Relaxed surfaces of Sr3Sc2O6 (I4/mmm)

Miller indices refer to the conventional cell with roughly a = 4.0 Å, c = 20.2 Å. A slab's termination, or an adsorbate's site, needn't be the most stable one. Unless it was free, the lattice is the bulk crystal's, which may come from another functional.

A (101) slab (18 O, 6 Sc and 9 Sr atoms), relaxed in r2SCAN:
33
Lattice="4.0565 0 0 -2.0283 10.2355 0 0 0 26.6714" pbc="T T F"
O 0 2.024 7.639
Sc 2.028 2.444 7.919
O 2.028 4.207 8.721
Sr 2.028 6.617 8.918
O 0 8.233 8.939
Sr 2.028 10.189 9.246
O 2.028 1.399 9.61
Sr 0 3.603 10.174
O 0 5.916 10.808
Sc 0 7.861 10.976
O 2.028 8.241 11.015
O 0 1.188 11.593
Sc 2.028 1.527 11.722
O 2.028 3.439 12.164
Sr 2.028 5.838 12.67
O 0 7.872 13.063
Sr 2.028 9.432 13.336
O 2.028 0.756 13.608
Sr 0 2.79 14.001
O 0 5.188 14.508
Sc 0 7.101 14.949
O 2.028 7.44 15.079
O 0 0.387 15.657
Sc 2.028 0.767 15.696
O 2.028 2.712 15.863
Sr 2.028 5.025 16.498
O 0 7.228 17.061
Sr 2.028 8.675 17.425
O 2.028 0.395 17.733
Sr 0 2.011 17.754
O 0 4.421 17.95
Sc 0 6.184 18.753
O 2.028 6.604 19.032

A (101) slab with CO added as an adsorbate (1 C, 37 O, 12 Sc and 18 Sr atoms), relaxed in r2SCAN with the first 34 atoms held:
68
Lattice="8.1131 0 0 -2.0283 10.2355 0 0 0 26.6714" pbc="T T F"
O 0 2.024 6.389
O 4.057 2.024 6.389
Sc 2.028 2.444 6.669
Sc 6.085 2.444 6.669
O 2.028 4.207 7.471
O 6.085 4.207 7.471
Sr 2.028 6.617 7.668
Sr 6.085 6.617 7.668
O 0 8.233 7.689
O 4.057 8.233 7.689
Sr 2.028 10.189 7.996
Sr 6.085 10.189 7.996
O 2.028 1.399 8.36
O 6.085 1.399 8.36
Sr 0 3.603 8.924
Sr 4.057 3.603 8.924
O 0 5.916 9.558
O 4.057 5.916 9.558
Sc 0 7.861 9.726
Sc 4.057 7.861 9.726
O 2.028 8.241 9.765
O 6.085 8.241 9.765
O 0 1.188 10.343
O 4.057 1.188 10.343
Sc 2.028 1.527 10.472
Sc 6.085 1.527 10.472
O 2.028 3.439 10.914
O 6.085 3.439 10.914
Sr 2.028 5.838 11.42
Sr 6.085 5.838 11.42
O 0 7.872 11.813
O 4.057 7.872 11.813
Sr 2.028 9.432 12.086
Sr 6.085 9.432 12.086
O 6.088 0.743 12.349
O 2.025 0.757 12.356
Sr 0.003 2.792 12.746
Sr 4.052 2.789 12.749
O 0.012 5.197 13.258
O 4.046 5.197 13.257
Sc 0.003 7.107 13.716
Sc 4.054 7.108 13.715
O 6.087 7.441 13.839
O 2.027 7.471 13.833
O -0.001 0.378 14.409
O 4.055 0.411 14.393
Sc 2.022 0.779 14.438
Sc 6.089 0.777 14.431
O 2.013 2.721 14.606
O 6.098 2.717 14.563
Sr 2.015 5.028 15.227
Sr 6.088 5.009 15.181
O 0.017 7.179 15.846
O 4.046 7.21 15.833
Sr 2.027 8.726 16.119
Sr 6.091 8.657 16.161
O 2.04 0.375 16.462
O 6.07 0.407 16.466
Sr -0.001 1.989 16.534
Sr 4.053 2.003 16.525
O 4.075 4.404 16.646
O -0.028 4.393 16.677
Sc -0.13 6.089 17.581
Sc 4.159 6.1 17.55
O 2.042 6.758 17.737
O 6.077 6.576 17.77
C 2.203 5.998 18.87
O 1.114 5.704 19.415

A (101) slab with CO added as an adsorbate (1 C, 37 O, 12 Sc and 18 Sr atoms), relaxed in r2SCAN with the first 34 atoms held:
68
Lattice="8.1131 0 0 -2.0283 10.2355 0 0 0 26.6714" pbc="T T F"
O 0 2.024 6.389
O 4.057 2.024 6.389
Sc 2.028 2.444 6.669
Sc 6.085 2.444 6.669
O 2.028 4.207 7.471
O 6.085 4.207 7.471
Sr 2.028 6.617 7.668
Sr 6.085 6.617 7.668
O 0 8.233 7.689
O 4.057 8.233 7.689
Sr 2.028 10.189 7.996
Sr 6.085 10.189 7.996
O 2.028 1.399 8.36
O 6.085 1.399 8.36
Sr 0 3.603 8.924
Sr 4.057 3.603 8.924
O 0 5.916 9.558
O 4.057 5.916 9.558
Sc 0 7.861 9.726
Sc 4.057 7.861 9.726
O 2.028 8.241 9.765
O 6.085 8.241 9.765
O 0 1.188 10.343
O 4.057 1.188 10.343
Sc 2.028 1.527 10.472
Sc 6.085 1.527 10.472
O 2.028 3.439 10.914
O 6.085 3.439 10.914
Sr 2.028 5.838 11.42
Sr 6.085 5.838 11.42
O 0 7.872 11.813
O 4.057 7.872 11.813
Sr 2.028 9.432 12.086
Sr 6.085 9.432 12.086
O 1.994 0.808 12.386
O 6.104 0.759 12.36
Sr -0.023 2.807 12.764
Sr 4.091 2.776 12.756
O 0.081 5.181 13.249
O 3.995 5.154 13.239
Sc 0.009 7.091 13.708
Sc 4.057 7.067 13.686
O 6.086 7.325 13.743
O 2.041 7.485 13.834
O 4.03 0.463 14.353
Sc 2.005 0.747 14.399
O 0.012 0.298 14.487
Sc 6.073 0.767 14.465
O 6.167 2.722 14.604
O 1.938 2.62 14.832
Sr 6.071 5.077 15.238
Sr 2.012 4.993 15.303
O -0.03 7.235 15.798
O 4.11 7.156 15.791
Sr 2.126 8.585 16.139
Sr 6.035 8.685 16.286
O 5.968 0.373 16.451
O 0.278 10.226 16.491
Sr 4.009 2.031 16.612
Sr -0.251 2.169 16.597
O 4.108 4.41 16.684
O -0.066 4.501 16.687
C 1.52 0.423 17.506
Sc 4.077 6.144 17.523
Sc -0.018 6.233 17.515
O 2.048 6.57 17.719
O 6.072 6.611 17.813
O 1.97 1.447 18.095

A (101) slab with CO added as an adsorbate (1 C, 37 O, 12 Sc and 18 Sr atoms), relaxed in r2SCAN with the first 34 atoms held:
68
Lattice="8.1131 0 0 -2.0283 10.2355 0 0 0 26.6714" pbc="T T F"
O 0 2.024 6.389
O 4.057 2.024 6.389
Sc 2.028 2.444 6.669
Sc 6.085 2.444 6.669
O 2.028 4.207 7.471
O 6.085 4.207 7.471
Sr 2.028 6.617 7.668
Sr 6.085 6.617 7.668
O 0 8.233 7.689
O 4.057 8.233 7.689
Sr 2.028 10.189 7.996
Sr 6.085 10.189 7.996
O 2.028 1.399 8.36
O 6.085 1.399 8.36
Sr 0 3.603 8.924
Sr 4.057 3.603 8.924
O 0 5.916 9.558
O 4.057 5.916 9.558
Sc 0 7.861 9.726
Sc 4.057 7.861 9.726
O 2.028 8.241 9.765
O 6.085 8.241 9.765
O 0 1.188 10.343
O 4.057 1.188 10.343
Sc 2.028 1.527 10.472
Sc 6.085 1.527 10.472
O 2.028 3.439 10.914
O 6.085 3.439 10.914
Sr 2.028 5.838 11.42
Sr 6.085 5.838 11.42
O 0 7.872 11.813
O 4.057 7.872 11.813
Sr 2.028 9.432 12.086
Sr 6.085 9.432 12.086
O 2.064 0.786 12.373
O 6.057 0.756 12.357
Sr -0.024 2.801 12.771
Sr 4.087 2.797 12.76
O 4.051 5.175 13.231
O -0.007 5.185 13.255
Sc 0.009 7.099 13.711
Sc 4.041 7.082 13.694
O 2.028 7.426 13.8
O 6.076 7.428 13.819
O 0.024 0.396 14.333
Sc 2.032 0.772 14.386
O 4.039 0.381 14.511
Sc 6.109 0.756 14.452
O 6.064 2.709 14.616
O 2.013 2.661 14.746
Sr 6.1 5.052 15.232
Sr 2.037 5.022 15.311
O 0.004 7.227 15.81
O 4.032 7.177 15.803
Sr 6.001 8.614 16.153
Sr 2.069 8.658 16.284
O 6.211 0.364 16.44
O 1.773 0.097 16.473
Sr 0.025 2.049 16.594
Sr 4.308 2.086 16.586
O -0.045 4.444 16.681
O 4.123 4.429 16.686
Sc -0.014 6.188 17.512
Sc 4.069 6.156 17.529
C 2.135 0.668 17.659
O 2.032 6.529 17.751
O 6.074 6.612 17.77
O 3.24 0.262 18.1

A (101) slab with CO added as an adsorbate (1 C, 37 O, 12 Sc and 18 Sr atoms), relaxed in r2SCAN with the first 34 atoms held:
68
Lattice="8.1131 0 0 -2.0283 10.2355 0 0 0 26.6714" pbc="T T F"
O 0 2.024 6.389
O 4.057 2.024 6.389
Sc 2.028 2.444 6.669
Sc 6.085 2.444 6.669
O 2.028 4.207 7.471
O 6.085 4.207 7.471
Sr 2.028 6.617 7.668
Sr 6.085 6.617 7.668
O 0 8.233 7.689
O 4.057 8.233 7.689
Sr 2.028 10.189 7.996
Sr 6.085 10.189 7.996
O 2.028 1.399 8.36
O 6.085 1.399 8.36
Sr 0 3.603 8.924
Sr 4.057 3.603 8.924
O 0 5.916 9.558
O 4.057 5.916 9.558
Sc 0 7.861 9.726
Sc 4.057 7.861 9.726
O 2.028 8.241 9.765
O 6.085 8.241 9.765
O 0 1.188 10.343
O 4.057 1.188 10.343
Sc 2.028 1.527 10.472
Sc 6.085 1.527 10.472
O 2.028 3.439 10.914
O 6.085 3.439 10.914
Sr 2.028 5.838 11.42
Sr 6.085 5.838 11.42
O 0 7.872 11.813
O 4.057 7.872 11.813
Sr 2.028 9.432 12.086
Sr 6.085 9.432 12.086
O 2.046 0.767 12.374
O 6.057 0.754 12.372
Sr -0.019 2.847 12.741
Sr 4.063 2.801 12.762
O 0.02 5.21 13.236
O 4.046 5.164 13.212
Sc 0.007 7.116 13.708
Sc 4.068 7.067 13.684
O 6.083 7.388 13.788
O 2.053 7.468 13.827
O 0.021 0.308 14.413
Sc 1.989 0.824 14.387
O 4 0.448 14.53
Sc 6.095 0.75 14.454
O 1.859 2.731 14.555
O 6.195 2.695 14.642
Sr 2.027 5.013 15.295
Sr 6.082 5.062 15.269
O 4.097 7.083 15.794
O 0.008 7.291 15.787
Sr 2.174 8.538 16.207
Sr 6.018 8.652 16.27
O 6.142 0.331 16.453
Sr -0.14 2.175 16.469
O 1.828 0.672 16.666
Sr 4.153 1.893 16.694
O 4.085 4.299 16.702
O -0.019 4.527 16.699
Sc 4.078 6.052 17.526
Sc -0.002 6.299 17.52
C 0.447 10.163 17.627
O 2.078 6.51 17.718
O 6.058 6.519 17.754
O -0.202 9.183 18.05

A (101) slab with CO added as an adsorbate (1 C, 37 O, 12 Sc and 18 Sr atoms), relaxed in r2SCAN with the first 34 atoms held:
68
Lattice="8.1131 0 0 -2.0283 10.2355 0 0 0 26.6714" pbc="T T F"
O 0 2.024 6.389
O 4.057 2.024 6.389
Sc 2.028 2.444 6.669
Sc 6.085 2.444 6.669
O 2.028 4.207 7.471
O 6.085 4.207 7.471
Sr 2.028 6.617 7.668
Sr 6.085 6.617 7.668
O 0 8.233 7.689
O 4.057 8.233 7.689
Sr 2.028 10.189 7.996
Sr 6.085 10.189 7.996
O 2.028 1.399 8.36
O 6.085 1.399 8.36
Sr 0 3.603 8.924
Sr 4.057 3.603 8.924
O 0 5.916 9.558
O 4.057 5.916 9.558
Sc 0 7.861 9.726
Sc 4.057 7.861 9.726
O 2.028 8.241 9.765
O 6.085 8.241 9.765
O 0 1.188 10.343
O 4.057 1.188 10.343
Sc 2.028 1.527 10.472
Sc 6.085 1.527 10.472
O 2.028 3.439 10.914
O 6.085 3.439 10.914
Sr 2.028 5.838 11.42
Sr 6.085 5.838 11.42
O 0 7.872 11.813
O 4.057 7.872 11.813
Sr 2.028 9.432 12.086
Sr 6.085 9.432 12.086
O 2.046 0.72 12.341
O 6.067 0.754 12.374
Sr 4.064 2.826 12.736
Sr -0.026 2.858 12.74
O 4.143 5.182 13.208
O -0.091 5.225 13.252
Sc -0.009 7.13 13.722
Sc 4.071 7.076 13.687
O 2.044 7.388 13.818
O 6.075 7.493 13.835
Sc 2.021 0.909 14.349
O 1.988 2.828 14.312
O 0.048 0.408 14.448
Sc 6.085 0.729 14.442
O 4.002 0.383 14.515
O 6.11 2.662 14.709
Sr 6.059 5.039 15.231
Sr 2.057 4.994 15.292
O 4.075 7.047 15.804
O 0.004 7.314 15.833
Sr 2.159 8.551 16.239
Sr 5.985 8.618 16.249
O 6.132 0.241 16.437
O 1.956 1.072 16.571
Sr -0.219 2.095 16.55
O -0.032 4.466 16.642
Sr 4.27 1.913 16.717
O 4.107 4.299 16.732
C 1.909 0.063 17.488
Sc 4.079 6.046 17.544
Sc -0.003 6.206 17.496
O 2.056 6.464 17.74
O 6.077 6.522 17.784
O 1.015 10.067 17.995
